Relaxed structures from a DFT study of amorphous Ti5Si3; melt-quenched

They can include metastable forms, forms that only their symmetry keeps from distorting, and reference structures, such as a clean host or a free molecule. Many lattices were held, and may come from another functional. Learned potentials proposed many of the starting structures, and made any amorphous part.

A cell of the glass (54 Si and 90 Ti atoms), relaxed in PBEsol with its volume free:
144
Lattice="13.01 0 0 0 13.01 0 0 0 13.01" pbc="T T T"
Si 7.147 3.583 0.041
Ti 11.009 5.525 0.047
Si 4.039 11.642 0.007
Ti 2.58 6.993 0.119
Ti 7.855 7.861 0.135
Si 0.64 8.763 0.135
Si 9.054 10.14 0.208
Ti 10.394 12.339 0.261
Si 1.332 3.001 0.385
Ti 8.108 1.337 0.535
Si 10.666 1.994 0.54
Si 8.41 5.476 0.528
Ti 3.192 1.091 0.603
Ti 6.365 10.429 0.717
Ti 3.378 4.309 0.835
Si 3.863 9.325 0.794
Ti 0.07 0.901 0.863
Ti 5.804 5.731 0.898
Ti 1.728 10.982 0.962
Ti 11.573 9.768 1.365
Ti 12.592 6.976 1.587
Si 10.05 7.623 1.564
Ti 5.692 0.003 1.686
Ti 12.206 3.578 1.763
Si 8.106 12.121 1.754
Ti 5.482 2.793 1.872
Ti 9.003 3.524 2.037
Ti 5.7 8.188 2.207
Si 3.599 6.599 2.333
Ti 1.469 5.193 2.514
Ti 1.993 8.652 2.515
Ti 3.959 11.225 2.647
Si 1.943 12.936 2.576
Ti 10.048 0.911 2.684
Ti 1.776 2.447 2.737
Si 10.659 5.372 2.7
Si 10.167 11.393 2.74
Ti 8.486 9.357 2.771
Ti 8.075 6.426 2.875
Ti 12.601 11.932 2.961
Ti 7.188 1.366 3.276
Si 3.574 4.061 3.346
Si 12.744 9.365 3.53
Si 6.196 10.35 3.475
Si 12.547 1.598 3.564
Ti 3.978 1.113 3.664
Ti 5.402 5.792 3.791
Si 7.35 4.002 3.891
Si 0.675 7.058 3.943
Ti 11.063 7.515 3.879
Si 10.676 3.071 3.978
Si 1.727 10.764 4.216
Ti 12.525 4.981 4.639
Ti 3.825 9.257 4.591
Si 8.639 12.305 4.567
Ti 10.65 10.017 4.772
Ti 5.238 3.133 4.91
Ti 2.933 6.387 4.911
Si 8.883 7.889 4.933
Ti 6.375 8.237 4.938
Ti 6.005 12.494 4.891
Ti 11.055 0.133 5.069
Ti 1.188 0.301 5.095
Ti 9.666 5.158 5.092
Ti 1.957 3.466 5.243
Ti 8.502 2.067 5.337
Si 7.278 5.962 5.338
Si 3.608 12.024 5.328
Ti 0.778 8.642 5.82
Si 12.651 11.277 5.772
Ti 7.922 10.155 5.923
Ti 11.697 2.737 6.295
Ti 3.495 1.492 6.486
Ti 10.924 7.775 6.516
Si 6.098 1.486 6.561
Si 3.956 4.341 6.722
Ti 5.095 6.648 6.729
Ti 5.151 10.193 6.803
Si 3.148 8.459 6.919
Ti 1.965 10.941 6.927
Si 0.992 1.877 7.046
Ti 6.672 4.121 7.001
Ti 7.718 12.592 7.029
Si 0.488 4.42 7.093
Ti 10.082 11.321 7.066
Si 9.328 3.68 7.172
Si 9.964 0.989 7.251
Ti 8.653 6.611 7.315
Si 6.799 8.449 7.649
Ti 12.353 0.067 7.742
Ti 2.421 6.156 7.674
Ti 11.202 5.165 7.77
Si 12.954 7.089 7.845
Ti 12.257 9.693 7.843
Ti 4.832 12.495 7.84
Si 9.428 9.077 8.144
Ti 7.829 2.011 8.334
Si 2.507 3.295 8.519
Si 6.538 6.155 8.776
Ti 2.166 0.522 8.908
Ti 4.9 1.952 8.995
Ti 1.492 8.759 8.97
Ti 7.436 10.587 8.966
Si 3.242 10.753 9.12
Ti 12.997 2.705 9.211
Ti 4.652 8.282 9.176
Si 0.776 11.367 9.243
Ti 4.29 5.073 9.273
Si 11.329 11.387 9.322
Ti 10.41 2.524 9.364
Ti 8.757 4.838 9.358
Ti 9.308 12.831 9.431
Ti 0.648 5.247 9.521
Ti 10.925 7.384 9.467
Si 6.417 3.802 9.58
Si 6.711 12.969 9.653
Ti 8.015 7.84 9.952
Si 11.196 4.863 10.342
Si 2.751 6.907 10.408
Ti 9.703 10.071 10.658
Ti 5.143 11.036 10.711
Ti 12.175 0.187 10.778
Ti 7.546 2.075 10.928
Si 3.401 1.441 10.973
Ti 12.696 9.923 11.049
Ti 2.342 3.967 11.163
Ti 6.84 5.578 11.34
Ti 0.275 7.164 11.251
Si 1.127 1.533 11.408
Si 9.309 6.303 11.363
Ti 2.675 9.367 11.415
Si 7.173 9.699 11.405
Si 9.827 1.156 11.503
Ti 2.032 12.156 11.452
Ti 12.297 3.168 11.837
Si 4.301 5.617 11.826
Ti 4.985 3.206 11.874
Ti 7.877 12.155 11.851
Ti 5.485 0.492 11.975
Ti 9.483 3.704 11.968
Ti 5.255 8.056 12.03
Ti 10.86 8.202 12.212
Si 12.727 11.698 12.817
Si 0.64 5.229 12.973

A cell of the glass (54 Si and 90 Ti atoms), relaxed in PBEsol with its volume free:
144
Lattice="13.0396 0 0 0 13.0396 0 0 0 13.0396" pbc="T T T"
Ti 5.95 9.45 0.002
Ti 6.107 2.066 0.13
Ti 9.179 8.563 0.18
Ti 12.246 9.393 0.218
Ti 12.412 12.448 0.232
Si 1.036 1.504 0.428
Si 4.834 7.036 0.382
Ti 11.444 2.109 0.453
Ti 4.438 4.446 0.613
Si 7.991 10.941 0.727
Si 10.242 4.274 1.113
Ti 2.192 12.211 1.113
Ti 1.415 3.942 1.175
Ti 11.455 6.552 1.237
Si 7.142 7.438 1.242
Si 7.249 0.223 1.35
Si 7.306 4.153 1.373
Si 3.52 10.144 1.416
Ti 3.36 1.864 1.623
Ti 5.189 11.867 1.739
Ti 10.479 10.645 1.82
Ti 1.377 8.725 1.948
Ti 8.891 2.149 1.953
Si 10.777 0.243 2.118
Ti 2.993 6.612 2.161
Si 0.114 11.02 2.215
Si 0.546 6.056 2.354
Si 5.412 3.099 2.552
Ti 8.848 5.938 2.602
Ti 5.085 8.675 2.623
Ti 0.516 0.675 2.695
Ti 5.786 5.791 2.698
Si 10.154 8.171 2.666
Ti 12.028 3.974 2.844
Ti 7.856 9.339 2.781
Si 3.406 4.282 2.924
Ti 8.531 11.975 3.126
Si 3.177 0.099 3.355
Ti 5.861 0.802 3.417
Ti 12.345 9.135 3.711
Ti 2.234 10.89 3.827
Si 3.024 8.558 3.934
Si 8.262 0.997 4.148
Ti 10.618 1.912 4.068
Ti 7.431 3.29 4.094
Ti 11.705 6.358 4.134
Si 6.171 11.195 4.077
Ti 11.816 12.098 4.177
Ti 1.37 4.58 4.349
Si 9.945 10.207 4.328
Si 1.175 7.113 4.501
Si 6.596 7.888 4.486
Si 0.154 2.189 4.594
Ti 2.945 2.267 4.608
Si 7.427 5.619 4.794
Ti 4.981 4.23 5.004
Ti 3.86 6.594 5.237
Ti 9.375 7.645 5.151
Si 12.131 4.166 5.581
Ti 9.602 4.568 5.554
Si 0.417 10.588 5.583
Ti 4.417 12.599 5.605
Ti 1.502 0.13 5.663
Si 5.458 1.917 5.667
Ti 4.781 9.475 5.716
Ti 7.803 9.955 5.789
Ti 9.741 12.627 5.996
Si 8.891 2.12 6.055
Ti 12.546 8.289 6.198
Ti 7.06 12.938 6.154
Ti 2.266 8.562 6.369
Si 11.072 6.286 6.617
Ti 11.354 1.862 6.689
Si 2.854 4.361 6.651
Ti 10.911 10.25 6.719
Si 2.728 11.027 6.681
Si 12.3 12.418 6.677
Ti 7.019 7.085 6.771
Ti 0.872 2.793 6.879
Ti 7.016 3.777 6.932
Ti 0.72 5.901 6.877
Ti 3.295 1.731 7.247
Si 5.092 5.402 7.234
Si 5.865 10.97 7.478
Si 9.117 8.598 7.644
Si 4.734 7.781 7.664
Si 9.344 3.517 8.025
Si 5.875 1.498 8.055
Ti 0.41 10.397 8.095
Ti 8.645 11.151 8.116
Ti 8.963 6.076 8.225
Ti 8.533 1.059 8.342
Ti 11.709 4.513 8.302
Si 1.09 7.935 8.437
Ti 0.882 0.239 8.541
Ti 11.567 7.898 8.526
Ti 3.061 6.189 8.599
Ti 3.78 12.399 8.743
Ti 11.085 12.944 8.744
Ti 6.816 8.867 8.775
Si 12.392 2.215 8.917
Ti 4.386 3.608 8.942
Ti 3.314 9.506 8.884
Ti 1.579 3.956 9.115
Ti 6.744 12.429 9.372
Ti 6.176 5.869 9.463
Ti 7.216 3.206 9.644
Si 2.634 1.676 9.699
Ti 0.307 6.109 10.043
Si 1.778 11.2 10.006
Si 10.661 6.046 10.127
Ti 10.146 2.462 10.231
Si 5.427 10.463 10.227
Ti 9.973 8.941 10.316
Ti 9.343 12.29 10.415
Ti 5.029 1.182 10.523
Si 2.402 7.576 10.537
Ti 12.258 11.263 10.55
Si 8.531 5.035 10.552
Ti 4.981 7.972 10.736
Ti 0.372 8.956 10.679
Si 7.658 7.655 11.008
Si 7.782 1.175 11.069
Ti 0.214 2.251 11.226
Ti 7.849 10.22 11.182
Si 11.35 0.536 11.317
Si 5.322 3.738 11.277
Ti 3.6 5.6 11.372
Ti 1.971 0.105 11.525
Si 1.327 4.495 11.707
Si 11.668 7.359 11.837
Ti 3.715 11.047 11.916
Ti 3.086 2.649 12.01
Ti 11.799 4.647 12.095
Ti 6.412 12.236 12.089
Si 10.304 10.744 12.292
Si 1.154 10.773 12.326
Ti 8.686 3.296 12.41
Ti 6.705 5.628 12.384
Ti 9.421 6.123 12.594
Ti 2.884 8.6 12.698
Si 4.212 0.328 12.83
Ti 0.973 6.788 12.853
Ti 9.323 0.132 13.001

A cell of the glass (54 Si and 90 Ti atoms), relaxed in PBEsol with its volume free:
144
Lattice="13.0545 0 0 0 13.0545 0 0 0 13.0545" pbc="T T T"
Ti 8.389 0.161 0.026
Ti 0.666 8.27 0.21
Ti 2.975 3.818 0.428
Ti 6.392 11.311 0.43
Ti 7.547 5.539 0.501
Ti 3.13 6.807 0.539
Ti 4.244 9.487 0.708
Ti 12.445 0.375 0.925
Ti 1.991 1.086 0.859
Si 5.035 5.102 1.016
Ti 8.675 3.245 1.109
Si 5.827 7.378 1.075
Ti 10.762 8.986 1.243
Si 11.559 3.133 1.296
Ti 4.595 0.701 1.471
Si 8.328 10.035 1.489
Si 12.662 10.579 1.545
Si 6.908 1.457 1.623
Ti 2.051 11.365 1.557
Ti 10.205 11.762 1.647
Si 10.015 1.264 1.722
Ti 10.335 5.697 1.858
Ti 0.417 4.906 1.955
Si 12.417 7.122 2.049
Si 2.179 8.896 1.975
Ti 8.281 7.55 2.351
Si 4.708 11.408 2.388
Ti 5.926 3.48 2.612
Si 4.09 7.639 2.737
Si 3.328 2.444 2.768
Ti 6.198 9.361 2.846
Ti 7.264 12.13 2.82
Si 0.693 0.036 2.978
Ti 0.726 2.537 3.006
Si 8.22 4.9 2.988
Ti 3.37 4.995 3.123
Ti 10.308 3.445 3.587
Ti 6.058 6.026 3.561
Ti 1.684 7.031 3.567
Si 10.645 7.859 3.555
Ti 0.17 9.058 3.633
Ti 3.062 0.005 3.664
Ti 11.485 0.923 3.707
Ti 8.207 1.405 3.746
Ti 11.947 11.293 3.763
Ti 3.424 9.866 3.91
Ti 9.016 9.853 3.982
Si 9.536 12.354 4.135
Ti 5.325 1.487 4.241
Ti 11.897 5.737 4.398
Si 1.475 11.21 4.376
Si 1.215 4.724 4.54
Si 7.226 7.929 4.727
Ti 5.47 11.76 4.876
Si 5.074 4.08 5.048
Ti 9.136 6.322 5.005
Ti 4.695 7.872 5.082
Ti 12.447 3.039 5.221
Ti 7.635 3.694 5.2
Ti 2.596 2.778 5.342
Ti 0.548 0.288 5.519
Ti 9.604 1.516 5.818
Si 0.525 6.861 5.886
Ti 11.513 8.68 5.898
Si 3.629 0.608 6.014
Si 10.325 4.149 6.033
Ti 3.344 5.694 5.952
Ti 10.755 11.515 6.121
Si 6.95 1.304 6.203
Si 0.045 10.718 6.164
Ti 7.968 11.929 6.185
Si 4.259 10.084 6.393
Ti 2.023 8.746 6.489
Si 9.176 9.538 6.458
Ti 6.397 6.091 6.646
Ti 6.661 9.257 6.77
Si 10.905 6.44 6.887
Ti 2.33 11.568 7.072
Si 0.492 2.158 7.194
Ti 4.783 2.754 7.344
Ti 12.619 4.678 7.633
Si 4.487 7.717 7.592
Ti 5.164 12.491 7.564
Si 9.863 0.006 7.8
Ti 11.089 2.284 7.937
Ti 7.207 3.387 7.92
Ti 2.274 3.801 7.867
Si 1.836 6.262 7.909
Ti 2.462 1.076 8.185
Ti 12.427 12.843 8.183
Ti 9.276 4.904 8.262
Ti 12.83 7.609 8.305
Ti 9.28 7.794 8.311
Ti 12.317 9.979 8.502
Si 6.819 10.934 8.54
Ti 7.553 0.553 8.568
Ti 9.352 10.783 8.7
Ti 4.242 5.417 8.838
Si 1.721 9.596 8.869
Ti 4.268 9.977 8.986
Si 6.936 5.677 9.175
Si 9.134 2.63 9.454
Si 0.447 2.87 9.603
Si 11.12 6.264 9.622
Ti 6.085 8.051 9.618
Si 3.388 12.274 9.554
Ti 2.833 7.574 9.831
Ti 5.015 1.121 9.975
Si 5.701 3.598 9.978
Ti 0.909 11.68 9.956
Ti 0.659 5.478 10.078
Si 11.244 11.448 10.231
Ti 9.64 0.281 10.292
Ti 3.253 3.263 10.326
Si 8.255 9.161 10.29
Ti 11.188 3.874 10.393
Ti 8.775 6.554 10.722
Si 0.351 8.47 10.669
Ti 10.752 8.684 10.732
Ti 1.975 1.07 10.843
Ti 7.073 11.895 10.798
Ti 12.399 0.776 10.932
Si 7.558 1.522 11.025
Ti 7.972 4.097 11.094
Si 2.968 5.495 11.349
Ti 5.493 5.709 11.524
Ti 2.467 9.876 11.532
Si 5.249 10.183 11.46
Si 4.521 8.007 11.715
Ti 9.257 10.644 12.119
Ti 10.246 2.134 12.205
Ti 12.423 10.478 12.183
Ti 3.748 12.179 12.213
Si 3.875 1.748 12.287
Ti 0.213 3.17 12.316
Ti 11.773 6.526 12.342
Si 5.888 0.45 12.359
Si 1.174 12.249 12.382
Si 10.758 12.602 12.394
Si 9.936 4.789 12.513
Ti 7.178 8.68 12.543
Ti 6.075 3.023 12.674
Si 1.046 5.663 12.677
Si 9.406 7.348 13.017
